Relaxed point defects in LaSeAg (Pnma)

Each is one defect in a periodic cell, named by the atoms that it adds and removes. Nearby atoms may have rearranged, and its site needn't be the most stable one. Unless it was free, the lattice is the bulk crystal's, which may come from another functional.

One Ag vacancy (Ag15La16Se16), relaxed in r2SCAN:
47
Lattice="0 -11.3912 0 8.5746 -5.6956 -6.625 0 22.7824 13.25" pbc="T T T"
La 7.047 -9.967 -4.402
La 7.105 -4.272 -4.345
Se 7.357 -7.125 -3.663
Se 7.357 -1.419 -3.663
Ag 4.251 -9.967 -2.948
Ag 4.298 -4.272 -2.899
La 5.772 -7.13 -1.084
La 5.772 -1.414 -1.084
Se 5.496 -4.272 -0.394
Se 5.479 1.424 -0.344
Se 3.069 -7.125 0.349
Se 3.069 -1.418 0.349
Ag 0.001 -7.118 0.409
Ag 0.001 -1.426 0.409
Ag 8.547 -1.338 0.444
Ag 8.547 4.186 0.444
La 2.793 -4.272 1.076
La 2.762 1.424 1.109
La 7.153 7.12 2.045
La 7.049 1.424 2.257
Ag 4.279 -1.424 2.911
Ag 4.279 4.272 2.911
Se 7.358 4.289 2.989
Se 7.358 9.95 2.989
Se 1.185 -4.272 3.614
Ag 4.277 1.424 3.736
Ag 4.386 7.12 3.691
Se 1.25 1.424 3.755
La 1.478 -1.442 4.4
La 1.478 4.29 4.4
La 5.791 4.282 5.56
La 5.791 9.957 5.56
Ag 0.024 7.12 6.211
Ag 8.574 12.815 6.211
Se 5.505 7.12 6.323
Se 5.461 12.815 6.279
Se 3.05 4.272 6.967
Se 3.05 9.967 6.967
La 2.723 12.815 7.636
La 2.807 7.12 7.718
Ag 4.274 9.968 9.509
Ag 4.274 15.662 9.509
Se 1.198 12.815 10.238
Se 1.208 7.12 10.294
La 1.497 9.972 11.003
La 1.497 15.658 11.003
Ag 0.002 12.815 12.844
